Relaxed point defects in CaSc2O4 (Pnma)

Each is one defect in a periodic cell, named by the atoms that it adds and removes. Nearby atoms may have rearranged, and its site needn't be the most stable one. Unless it was free, the lattice is the bulk crystal's, which may come from another functional.

N in place of one O atom (Ca16NO63Sc32, charge +1, atomic moments summing to 1.4 μB), relaxed in r2SCAN:
112
Lattice="-9.439 -6.2753 0 9.439 -6.2753 0 0 -6.2753 11.0951" pbc="T T T"
O -3.544 -5.49 0.248
O -3.532 -8.635 0.274
O 5.907 -8.622 0.274
O 5.914 -5.49 0.28
O -0.747 -11.766 0.839
O -0.756 -8.634 0.843
O -0.761 -5.491 0.847
O -0.755 -2.347 0.843
Sc 0.669 -10.203 1.234
Sc -5.487 -8.625 1.199
Sc 3.952 -8.632 1.199
Sc -8.77 -7.058 1.233
Sc 0.659 -7.062 1.248
Sc -5.472 -5.49 1.185
Sc 3.964 -5.491 1.186
Sc 0.659 -3.924 1.247
Ca -2.378 -10.203 1.747
Ca -2.406 -7.059 1.701
Ca 7.062 -7.056 1.747
Ca -2.406 -3.923 1.701
O 1.97 -11.768 1.902
O -7.471 -8.633 1.904
O 1.968 -8.626 1.904
O 1.965 -5.492 1.901
O -4.926 -10.196 2.397
O 4.542 -10.186 2.38
O -4.896 -7.07 2.379
O 4.514 -7.06 2.397
O -0.203 -7.063 3.147
O -0.203 -3.918 3.147
O -0.196 -13.331 3.152
O -0.196 -10.201 3.152
O -2.748 -11.765 3.647
O -2.755 -8.629 3.64
O 6.684 -8.624 3.64
O -2.753 -5.489 3.635
Ca 2.291 -10.187 3.828
Ca -7.149 -7.071 3.829
Ca 2.309 -7.058 3.85
Ca 2.309 -3.924 3.849
Sc -4.057 -10.193 4.308
Sc 5.39 -10.19 4.288
Sc -4.05 -7.061 4.288
Sc 5.382 -7.058 4.308
Sc -0.749 -5.49 4.347
Sc -0.749 -11.766 4.37
Sc -0.756 -8.627 4.363
Sc 8.683 -8.629 4.364
O 3.947 -11.765 4.603
O -5.472 -8.616 4.714
O 3.967 -8.639 4.713
O 3.966 -5.489 4.705
O 1.208 -11.766 5.307
O -8.272 -8.628 5.284
O 1.167 -8.628 5.283
O 1.173 -5.49 5.281
O -1.174 -13.332 5.812
O -1.174 -10.199 5.812
O 8.262 -10.197 5.805
O -1.177 -7.059 5.805
O -3.969 -13.344 6.397
O 5.429 -10.25 6.406
O -3.97 -10.188 6.397
O -4.01 -7.007 6.406
Sc 3.869 -11.767 6.632
Sc 0.733 -13.343 6.741
Sc -8.678 -10.197 6.731
Sc 0.733 -10.189 6.74
Sc 0.761 -7.06 6.731
Sc -5.396 -11.768 6.789
Sc -5.382 -8.626 6.808
Sc 4.057 -8.633 6.807
Ca -2.315 -11.765 7.239
Ca 7.151 -11.766 7.18
Ca -2.313 -14.912 7.251
Ca -2.313 -8.62 7.251
O 2.732 -13.341 7.465
O -6.68 -10.192 7.467
O 2.732 -10.192 7.464
O 2.759 -7.066 7.467
O 0.19 -14.91 7.943
O 0.19 -8.621 7.942
O 0.202 -5.491 7.937
O 0.19 -11.765 7.956
N 4.85 -11.767 8.588
O -4.519 -11.766 8.691
O 4.94 -8.658 8.714
O -4.499 -8.598 8.714
O -1.972 -13.34 9.182
O -1.971 -10.189 9.182
O 7.47 -10.205 9.173
O -1.969 -7.05 9.173
Ca 2.419 -14.899 9.4
Ca -7.032 -11.765 9.395
Ca 2.326 -11.766 9.393
Ca 2.419 -8.632 9.399
Sc -0.658 -14.899 9.848
Sc 8.776 -11.764 9.837
Sc -0.657 -8.629 9.848
Sc -3.968 -13.321 9.897
Sc -0.702 -11.764 9.856
Sc -3.968 -10.211 9.897
Sc 5.55 -13.397 10.012
Sc 5.549 -10.134 10.012
O 0.757 -16.471 10.244
O 0.758 -7.06 10.244
O 0.748 -13.335 10.253
O 0.748 -10.198 10.253
O -5.883 -13.34 10.831
O 3.581 -13.312 10.798
O -5.883 -10.191 10.831
O 3.581 -10.219 10.798

N in place of one O atom (Ca16NO63Sc32, charge +3, atomic moments summing to 1.5 μB), loosely relaxed in r2SCAN:
112
Lattice="-9.439 -6.2753 0 9.439 -6.2753 0 0 -6.2753 11.0951" pbc="T T T"
O 5.905 -8.651 0.271
O -3.534 -8.607 0.272
O -3.543 -5.491 0.267
O 5.904 -5.491 0.276
O -0.759 -11.766 0.843
O -0.752 -8.638 0.849
O -0.75 -5.491 0.826
O -0.75 -2.343 0.85
Sc 0.651 -10.215 1.196
Sc -5.454 -8.633 1.168
Sc 3.986 -8.623 1.166
Sc 0.683 -7.057 1.226
Sc -8.788 -7.043 1.195
Sc -5.474 -5.491 1.173
Sc 3.979 -5.492 1.187
Sc 0.683 -3.928 1.227
Ca -2.364 -7.048 1.642
Ca -2.365 -3.933 1.641
Ca -2.421 -10.195 1.676
Ca 7.018 -7.065 1.676
O 1.973 -8.605 1.849
O 1.969 -11.767 1.876
O 1.971 -5.493 1.91
O 1.972 -2.378 1.85
O -4.91 -10.192 2.393
O 4.531 -7.067 2.394
O 4.439 -10.232 2.508
O -5 -7.025 2.509
O -0.193 -7.066 3.142
O -0.193 -3.919 3.142
O -0.111 -13.313 3.181
O -0.112 -10.22 3.181
O -2.745 -11.767 3.606
Ca 2.299 -9.966 3.627
O -2.716 -8.679 3.628
O 6.723 -8.582 3.628
Ca -7.14 -7.292 3.628
O -2.809 -5.493 3.648
Ca 2.304 -7.011 3.847
Ca 2.305 -3.974 3.846
Sc -0.859 -11.765 4.294
Sc -4.083 -10.226 4.299
Sc 5.526 -10.059 4.259
Sc -3.912 -7.201 4.26
Sc 5.358 -7.034 4.299
Sc -0.767 -5.493 4.334
Sc -0.7 -8.64 4.371
Sc 8.74 -8.62 4.37
O -5.453 -8.645 4.686
O 3.986 -8.615 4.686
O 3.959 -5.493 4.704
N 2.809 -11.766 5.164
O 1.537 -11.767 5.268
O -8.233 -8.626 5.307
O 1.206 -8.633 5.308
O 1.154 -5.492 5.271
O -1.072 -13.28 5.796
O -1.072 -10.255 5.797
O 8.247 -10.18 5.785
O -1.193 -7.08 5.785
O 5.382 -10.289 6.299
O -4.056 -6.971 6.3
O -3.944 -13.348 6.375
O -3.944 -10.188 6.375
Sc -8.676 -10.228 6.722
Sc 0.762 -7.031 6.723
Sc -5.365 -11.768 6.813
Sc -5.415 -8.634 6.781
Sc 4.024 -8.627 6.782
Sc 0.75 -13.438 6.856
Sc 0.75 -10.094 6.857
Sc 4.122 -11.769 7.05
Ca -2.277 -11.767 7.231
Ca 7.175 -11.767 7.204
Ca -2.329 -14.906 7.259
Ca -2.33 -8.629 7.26
O -6.682 -10.202 7.45
O 2.756 -7.057 7.45
O 2.749 -13.342 7.53
O 2.749 -10.193 7.53
O 0.233 -11.766 7.91
O 0.168 -5.491 7.919
O 0.178 -14.948 7.953
O 0.178 -8.585 7.954
O -4.515 -11.768 8.692
O -4.479 -8.613 8.663
O 4.961 -8.645 8.664
O 4.961 -11.767 8.782
O -1.954 -13.335 9.164
O -1.954 -10.197 9.164
O 7.472 -10.194 9.172
O -1.967 -7.063 9.172
Ca 2.427 -14.915 9.429
Ca -7.027 -11.766 9.405
Ca 2.428 -8.617 9.429
Ca 2.384 -11.766 9.478
Sc -0.672 -11.765 9.835
Sc 8.758 -11.765 9.831
Sc -0.682 -14.909 9.866
Sc 5.506 -13.362 9.944
Sc -3.957 -13.329 9.889
Sc -3.957 -10.205 9.888
Sc 5.508 -10.171 9.944
Sc -0.681 -8.622 9.866
O 0.751 -16.481 10.234
O 0.749 -13.34 10.235
O 0.749 -10.193 10.235
O 0.752 -7.053 10.234
O 3.567 -13.35 10.847
O -5.866 -13.335 10.841
O -5.866 -10.198 10.841
O 3.568 -10.182 10.847

N in place of one O atom (Ca16NO63Sc32, atomic moments summing to 0.7 μB), relaxed in r2SCAN:
112
Lattice="-9.439 -6.2753 0 9.439 -6.2753 0 0 -6.2753 11.0951" pbc="T T T"
O -3.56 -8.63 0.266
O 5.879 -8.629 0.266
O -3.561 -5.492 0.29
O 5.879 -5.492 0.266
O -0.78 -11.765 0.836
O -0.778 -8.61 0.837
O -0.77 -5.49 0.841
O -0.777 -2.37 0.838
Sc 0.646 -10.169 1.23
Sc -5.486 -8.631 1.197
Sc 3.953 -8.627 1.197
Sc -8.792 -7.088 1.23
Sc 0.657 -7.052 1.247
Sc -5.44 -5.492 1.215
Sc 3.954 -5.492 1.192
Sc 0.658 -3.932 1.247
Ca -2.423 -10.201 1.7
Ca -2.412 -7.066 1.708
Ca 7.016 -7.058 1.7
Ca -2.412 -3.917 1.708
O 1.954 -8.6 1.91
O 1.956 -5.492 1.918
O 1.955 -2.382 1.91
N 1.934 -11.766 1.981
O -4.925 -10.2 2.405
O 4.542 -10.184 2.409
O -4.897 -7.074 2.409
O 4.514 -7.057 2.405
O -0.193 -13.33 3.145
O -0.196 -10.202 3.144
O -0.21 -7.059 3.152
O -0.21 -3.923 3.152
O -2.755 -11.765 3.639
O -2.751 -8.634 3.642
O 6.688 -8.621 3.642
O -2.753 -5.49 3.642
Ca 2.331 -10.183 3.865
Ca -7.108 -7.075 3.865
Ca 2.307 -7.056 3.852
Ca 2.307 -3.926 3.852
Sc -4.053 -10.197 4.31
Sc 5.399 -10.195 4.317
Sc -4.04 -7.059 4.317
Sc 5.386 -7.056 4.309
Sc -0.751 -11.766 4.359
Sc -0.754 -8.629 4.363
Sc 8.686 -8.628 4.363
Sc -0.757 -5.491 4.364
O 3.984 -11.766 4.72
O -5.469 -8.632 4.715
O 3.97 -8.624 4.715
O 3.963 -5.49 4.714
O 1.174 -11.767 5.29
O -8.269 -8.634 5.289
O 1.169 -8.624 5.288
O 1.168 -5.491 5.288
O -1.172 -13.333 5.808
O -1.172 -10.199 5.808
O 8.263 -10.195 5.81
O -1.176 -7.063 5.811
O -3.965 -13.333 6.402
O -3.965 -10.201 6.402
O 5.475 -10.193 6.406
O -3.964 -7.066 6.406
Sc 0.754 -13.334 6.735
Sc -8.687 -10.197 6.739
Sc 0.754 -10.199 6.735
Sc 0.752 -7.061 6.739
Sc -5.391 -11.769 6.804
Sc 4.052 -11.769 6.803
Sc -5.39 -8.634 6.802
Sc 4.049 -8.628 6.802
Ca -2.309 -14.902 7.245
Ca -2.31 -11.766 7.247
Ca -2.309 -8.631 7.245
Ca 7.13 -11.766 7.25
O 2.752 -13.338 7.465
O -6.69 -10.2 7.469
O 2.752 -10.198 7.465
O 2.749 -7.06 7.469
O 0.188 -14.9 7.942
O 0.192 -11.766 7.944
O 0.188 -8.633 7.942
O 0.187 -5.491 7.942
O -4.534 -11.767 8.715
O 4.913 -11.767 8.705
O -4.535 -8.634 8.711
O 4.904 -8.625 8.711
O -1.978 -13.328 9.186
O -1.978 -10.202 9.186
O 7.464 -10.194 9.182
O -1.975 -7.061 9.182
Ca 2.404 -14.903 9.403
Ca -7.035 -11.766 9.415
Ca 2.407 -11.766 9.402
Ca 2.404 -8.629 9.404
Sc -0.68 -14.897 9.844
Sc -0.67 -11.764 9.849
Sc -0.68 -8.632 9.845
Sc -3.971 -13.34 9.914
Sc 5.468 -13.336 9.914
Sc 8.76 -11.764 9.851
Sc -3.971 -10.193 9.914
Sc 5.468 -10.198 9.914
O 0.741 -16.465 10.242
O 0.742 -7.068 10.242
O 0.749 -13.333 10.25
O 0.749 -10.199 10.25
O 3.542 -13.334 10.836
O 3.542 -10.199 10.836
O -5.902 -13.325 10.855
O -5.902 -10.209 10.855

N in place of one O atom (Ca16NO63Sc32, charge +2, atomic moments summing to 0.7 μB), loosely relaxed in r2SCAN:
112
Lattice="-9.439 -6.2753 0 9.439 -6.2753 0 0 -6.2753 11.0951" pbc="T T T"
O -3.544 -8.688 0.211
O -3.547 -5.52 0.243
O 5.887 -5.503 0.195
O 5.906 -8.664 0.289
O -0.758 -8.646 0.841
O -0.756 -5.502 0.849
O -0.757 -11.777 0.86
O -0.747 -2.354 0.869
Sc -5.503 -8.661 1.148
Sc 0.662 -10.212 1.239
Sc 3.964 -8.641 1.214
Sc -8.754 -7.067 1.248
Sc 0.675 -7.071 1.244
Sc -5.486 -5.49 1.162
Sc 3.962 -5.503 1.173
Sc 0.659 -3.936 1.252
Ca -2.373 -7.081 1.618
Ca -2.402 -10.215 1.719
Ca 7.061 -7.069 1.729
Ca -2.408 -3.942 1.701
O 1.976 -11.778 1.916
O -7.459 -8.643 1.913
O 1.969 -8.634 1.903
O 1.97 -5.498 1.903
O -4.868 -7.098 2.33
O -4.941 -10.185 2.41
O 4.521 -10.209 2.392
O 4.537 -7.052 2.385
O -0.193 -7.066 3.15
O -0.169 -13.321 3.17
O -0.181 -10.202 3.165
O -0.19 -3.922 3.155
O -2.74 -11.749 3.646
O -2.75 -8.63 3.588
O 6.69 -8.611 3.635
O -2.746 -5.476 3.594
Ca 2.289 -10.176 3.81
Ca 2.31 -3.934 3.84
Ca -7.168 -7.071 3.864
Ca 2.293 -7.057 3.861
Sc -4.053 -7.038 4.11
Sc -4.039 -10.171 4.329
Sc 5.403 -10.171 4.3
Sc 5.38 -7.041 4.291
Sc -0.76 -5.492 4.332
Sc -0.752 -11.761 4.374
Sc -0.77 -8.627 4.358
Sc 8.69 -8.624 4.358
O 3.999 -11.812 4.601
O 3.95 -8.622 4.689
O 3.969 -5.46 4.707
O -5.364 -8.494 4.823
O -8.25 -8.636 5.286
O 1.143 -8.617 5.293
O 1.153 -5.499 5.281
O 1.27 -11.749 5.351
O -1.172 -13.322 5.807
O -1.19 -10.199 5.813
O 8.264 -10.173 5.788
O -1.277 -7.06 5.81
O -3.98 -13.331 6.383
O -3.978 -10.161 6.419
O 5.384 -10.208 6.375
Sc 3.699 -11.681 6.592
Sc -8.685 -10.194 6.719
Sc 0.703 -10.174 6.747
Sc 0.743 -7.058 6.727
Sc 0.712 -13.349 6.765
Sc -5.396 -11.784 6.788
Sc 4.044 -8.611 6.781
Sc -5.457 -8.683 6.893
O 5.36 -12.96 7.106
Ca -2.333 -14.884 7.23
Ca -2.324 -11.762 7.24
Ca 7.283 -11.674 7.223
Ca -2.275 -8.635 7.319
O 2.691 -13.348 7.475
O -6.695 -10.201 7.47
O 2.697 -10.148 7.501
O 2.733 -7.05 7.458
O 0.166 -14.926 7.94
O 0.155 -8.611 7.946
O 0.177 -5.488 7.934
O 0.176 -11.762 7.958
N 4.992 -12.191 8.218
O -4.526 -11.779 8.685
O -4.554 -8.672 8.747
O 4.934 -8.662 8.677
O -1.979 -13.349 9.181
O -1.974 -10.2 9.189
O 7.456 -10.225 9.161
O -1.945 -7.09 9.227
Ca -7.047 -11.777 9.392
Ca 2.321 -11.79 9.407
Ca 2.397 -8.635 9.385
Ca 2.399 -14.914 9.464
Sc -0.677 -14.922 9.84
Sc -3.983 -13.339 9.877
Sc -0.706 -11.776 9.858
Sc 8.769 -11.792 9.874
Sc -3.968 -10.244 9.918
Sc 5.52 -10.152 9.941
Sc -0.655 -8.64 9.886
Sc 5.549 -13.448 10.012
O 0.744 -16.489 10.252
O 0.739 -13.353 10.252
O 0.749 -10.209 10.261
O 0.757 -7.064 10.259
O -5.893 -13.357 10.817
O 3.575 -13.328 10.811
O -5.895 -10.219 10.849
O 3.58 -10.241 10.766

N in place of one O atom (Ca32NO127Sc64, charge -1), relaxed in r2SCAN:
224
Lattice="-9.439 0 11.0951 -9.439 0 -11.0951 -9.439 -12.5506 0" pbc="T T T"
Sc -18.175 -10.243 -9.836
Ca -11.856 -3.924 -9.402
N -16.92 -11.766 -9.175
O -16.908 -8.598 -9.175
O -14.355 -7.057 -8.704
O -14.371 -3.924 -8.701
O -19.138 -10.177 -7.955
O -9.698 -0.806 -7.955
O -12.199 -5.491 -7.462
O -12.209 -2.361 -7.458
Ca -16.563 -10.21 -7.264
Ca -16.573 -7.067 -7.253
Ca -7.126 -0.771 -7.265
Sc -19.63 -11.767 -6.759
Sc -13.486 -10.197 -6.8
Sc -13.495 -7.061 -6.799
Sc -13.501 -3.923 -6.798
Sc -13.497 -0.785 -6.799
Sc -10.201 -5.491 -6.735
Sc -10.206 -2.353 -6.736
O -14.9 -11.766 -6.389
O -14.909 -8.627 -6.391
O -14.92 -5.494 -6.392
O -14.922 -2.356 -6.391
O -17.716 -11.766 -5.813
O -17.714 -8.625 -5.814
O -17.71 -5.491 -5.814
O -8.276 -2.356 -5.813
O -20.052 -10.197 -5.284
O -10.611 -7.061 -5.284
O -10.615 -3.928 -5.278
O -10.614 -0.785 -5.283
O -13.4 -10.196 -4.704
O -13.403 -7.06 -4.707
O -13.407 -3.925 -4.71
O -13.408 -0.785 -4.711
Sc -18.124 -10.199 -4.37
Sc -18.122 -7.062 -4.365
Sc -8.685 -3.921 -4.364
Sc -8.686 -0.783 -4.369
Sc -14.823 -11.766 -4.305
Sc -14.824 -8.631 -4.305
Sc -14.826 -5.494 -4.303
Sc -14.827 -2.353 -4.301
Ca -21.188 -11.766 -3.861
Ca -21.19 -8.63 -3.852
Ca -11.75 -5.492 -3.851
Ca -11.754 -2.352 -3.852
Ca -11.745 -8.63 -3.849
O -16.123 -10.198 -3.638
O -16.123 -7.061 -3.636
O -16.123 -3.924 -3.635
O -6.685 -3.922 -3.636
O -16.125 -0.786 -3.634
O -6.685 -0.783 -3.638
O -18.671 -8.629 -3.151
O -9.24 -8.626 -3.157
O -18.673 -5.492 -3.151
O -9.234 -5.492 -3.152
O -9.233 -2.353 -3.15
O -18.672 -11.766 -3.149
O -23.392 -11.766 -2.408
O -13.961 -11.766 -2.4
O -13.96 -8.629 -2.399
O -13.956 -5.493 -2.402
O -13.946 -2.356 -2.409
O -4.522 -2.353 -2.4
O -20.837 -10.193 -1.928
O -11.409 -10.196 -1.918
O -20.84 -7.057 -1.92
O -11.405 -7.059 -1.92
O -11.402 -3.926 -1.921
O -11.399 -0.788 -1.928
Ca -25.911 -11.765 -1.665
Ca -16.475 -11.766 -1.702
Ca -16.47 -8.629 -1.701
Ca -16.47 -5.49 -1.699
Ca -7.031 -5.492 -1.699
Ca -16.471 -2.351 -1.699
Ca -7.033 -2.353 -1.702
Sc -10.11 -2.353 -1.25
Sc -19.555 -11.765 -1.249
Sc -10.105 -11.765 -1.243
Sc -22.839 -10.206 -1.184
Sc -13.405 -10.199 -1.186
Sc -19.547 -8.628 -1.249
Sc -10.104 -8.634 -1.238
Sc -22.839 -7.063 -1.19
Sc -13.402 -7.062 -1.189
Sc -19.545 -5.488 -1.248
Sc -10.105 -5.496 -1.249
Sc -13.402 -3.92 -1.191
Sc -3.964 -3.921 -1.19
Sc -19.545 -2.347 -1.238
Sc -13.402 -0.776 -1.185
Sc -3.966 -0.783 -1.188
O -8.689 -10.192 -0.858
O -18.129 -0.789 -0.859
O -18.125 -10.198 -0.845
O -18.123 -7.061 -0.845
O -8.681 -7.057 -0.847
O -18.121 -3.925 -0.847
O -8.685 -3.922 -0.846
O -8.688 -0.784 -0.845
O -24.754 -10.176 -0.284
O -15.337 -10.198 -0.266
O -15.333 -7.06 -0.268
O -5.887 -7.057 -0.272
O -15.327 -3.925 -0.273
O -5.895 -3.922 -0.269
O -15.316 -0.805 -0.284
O -5.899 -0.784 -0.267
O -22.396 -11.766 0.233
O -13 -11.767 0.262
O -22.418 -8.622 0.256
O -12.999 -8.63 0.263
O -22.43 -5.488 0.261
O -12.991 -5.494 0.261
O -12.981 -2.36 0.254
O -3.561 -2.352 0.262
O -19.629 -11.766 0.842
O -10.226 -11.766 0.824
O -19.634 -8.63 0.84
O -10.219 -8.596 0.831
O -19.64 -5.499 0.839
O -10.2 -5.483 0.839
O -19.659 -2.384 0.83
O -10.197 -2.351 0.84
Sc -24.41 -11.766 1.211
Sc -14.917 -11.767 1.187
Sc -18.214 -10.198 1.245
Sc -24.356 -8.635 1.184
Sc -14.92 -8.628 1.186
Sc -18.215 -7.054 1.245
Sc -8.785 -7.077 1.246
Sc -14.923 -5.486 1.182
Sc -5.484 -5.495 1.182
Sc -18.226 -3.903 1.246
Sc -8.776 -3.928 1.244
Sc -5.483 -2.353 1.184
Sc -14.919 -2.346 1.183
Sc -8.777 -0.786 1.244
Sc -18.174 -0.737 1.257
Ca -21.301 -10.203 1.688
Ca -11.828 -10.193 1.693
Ca -21.291 -7.062 1.694
Ca -11.854 -7.057 1.694
Ca -11.854 -3.919 1.694
Ca -11.864 -0.78 1.688
Ca -2.389 -0.79 1.692
O -16.917 -11.767 1.914
O -16.918 -8.628 1.913
O -16.919 -5.493 1.912
O -7.479 -5.488 1.912
O -16.909 -2.383 1.919
O -7.48 -2.354 1.913
O -23.752 -10.183 2.387
O -14.373 -10.197 2.399
O -14.37 -7.057 2.395
O -14.356 -3.923 2.391
O -14.314 -0.799 2.386
O -4.934 -0.787 2.398
O -19.078 -10.198 3.149
O -19.082 -7.06 3.149
O -9.644 -3.921 3.15
O -9.64 -0.785 3.15
O -9.652 -7.053 3.151
O -19.092 -3.927 3.152
O -21.625 -11.767 3.637
O -12.204 -11.767 3.636
O -21.628 -8.623 3.637
O -12.208 -8.621 3.637
O -12.199 -5.49 3.633
O -12.19 -2.359 3.638
Ca -16.57 -10.197 3.848
Ca -16.573 -7.056 3.846
Ca -16.575 -3.914 3.843
Ca -7.136 -3.925 3.846
Ca -7.133 -0.786 3.849
Sc -13.495 -10.198 4.296
Sc -13.5 -7.057 4.297
Sc -13.496 -3.92 4.297
Sc -13.489 -0.785 4.295
Sc -19.633 -11.767 4.358
Sc -19.634 -8.629 4.358
Sc -10.204 -8.628 4.358
Sc -10.201 -5.49 4.36
Sc -10.197 -2.352 4.359
O -14.92 -11.766 4.704
O -14.92 -8.626 4.704
O -14.92 -5.487 4.703
O -14.911 -2.354 4.704
O -17.706 -11.767 5.282
O -17.707 -8.628 5.28
O -17.71 -5.491 5.281
O -8.269 -2.354 5.282
O -20.049 -10.197 5.808
O -10.614 -7.054 5.816
O -10.612 -3.921 5.812
O -10.611 -0.785 5.809
O -13.407 -10.198 6.383
O -13.406 -7.057 6.385
O -13.404 -3.923 6.388
O -13.402 -0.786 6.392
Sc -18.122 -10.198 6.736
Sc -18.121 -7.061 6.733
Sc -8.684 -3.922 6.734
Sc -8.685 -0.784 6.738
Sc -14.831 -11.766 6.796
Sc -14.824 -8.63 6.793
Sc -14.826 -5.491 6.792
Sc -14.826 -2.352 6.791
Ca -21.185 -11.766 7.244
Ca -11.75 -5.491 7.244
Ca -11.747 -2.353 7.247
O -16.124 -10.196 7.461
O -16.122 -7.059 7.46
O -18.686 -11.766 7.935
O -9.241 -2.356 7.939
O -13.944 -8.626 8.687
O -13.955 -5.49 8.693
O -11.406 -3.924 9.175
O -11.41 -0.785 9.177
Ca -16.468 -8.631 9.397
